Relaxed point defects in MoTeO6 (Pc)

Each is one defect in a periodic cell, named by the atoms that it adds and removes. Nearby atoms may have rearranged, and its site needn't be the most stable one. Unless it was free, the lattice is the bulk crystal's, which may come from another functional.

One interstitial Cu atom (CuMo8O48Te8), relaxed in r2SCAN with the lattice free:
65
Lattice="0.0081 -10.3079 0.0229 -7.2709 -5.1363 -5.2971 7.3357 -5.148 -5.3233" pbc="T T T"
Mo 0.049 -19.345 -10.581
Mo 0.099 -14.456 -10.201
O -0.298 -12.541 -9.277
O -0.314 -17.752 -9.198
O 0.395 -15.2 -8.654
O 0.442 -9.959 -8.621
Mo 0.015 -11.537 -7.903
O 1.87 -17.27 -7.659
O 1.83 -12.093 -7.666
Cu 1.889 -8.915 -7.735
Mo -0.094 -17.001 -7.64
Te -3.638 -16.693 -7.578
Te 3.72 -16.653 -7.587
Te 3.695 -11.611 -7.579
Te -3.631 -11.527 -7.59
O -1.778 -16.176 -7.492
O -1.784 -11.044 -7.503
O -0.329 -13.163 -6.627
O -3.208 -13.1 -6.55
O -0.365 -8.008 -6.554
O 4.047 -7.968 -6.557
O 4.105 -13.152 -6.512
O -3.234 -7.957 -6.535
O 3.228 -10.504 -6.055
O -4.039 -15.681 -5.992
O 0.386 -15.71 -6.034
O 3.263 -15.696 -5.98
O 0.316 -10.609 -5.981
O -4.055 -10.547 -5.987
Mo 0.038 -14.185 -5.272
O 1.776 -8.493 -5.12
Te -3.603 -14.101 -4.965
O -5.485 -13.615 -4.977
O 1.833 -13.618 -5.024
O -5.521 -8.471 -5.046
Te 3.68 -14.137 -4.908
Mo 0.037 -9.305 -4.86
Te -3.672 -8.963 -4.948
Te 3.646 -8.96 -4.931
O -1.773 -14.636 -4.833
O 5.516 -14.649 -4.804
O -1.836 -9.478 -4.826
O 5.49 -9.468 -4.844
O -0.34 -12.613 -3.896
O 4.066 -12.55 -3.88
O -3.254 -7.404 -3.89
O -0.329 -7.413 -3.948
O 4.037 -7.382 -3.9
O -3.229 -12.557 -3.847
O 0.355 -4.847 -3.399
O -4.075 -9.961 -3.331
O 0.356 -10.04 -3.326
O 3.233 -9.988 -3.35
O -4.048 -4.841 -3.345
O 3.229 -4.814 -3.337
Mo 0.001 -6.349 -2.616
O 1.805 -12.082 -2.367
O 1.808 -6.923 -2.369
Mo -0.068 -11.909 -2.328
O -1.773 -11.031 -2.158
O -1.799 -5.94 -2.158
O -0.345 -8.057 -1.318
O -0.375 -2.926 -1.28
O 0.34 -10.601 -0.682
O 0.307 -5.486 -0.68
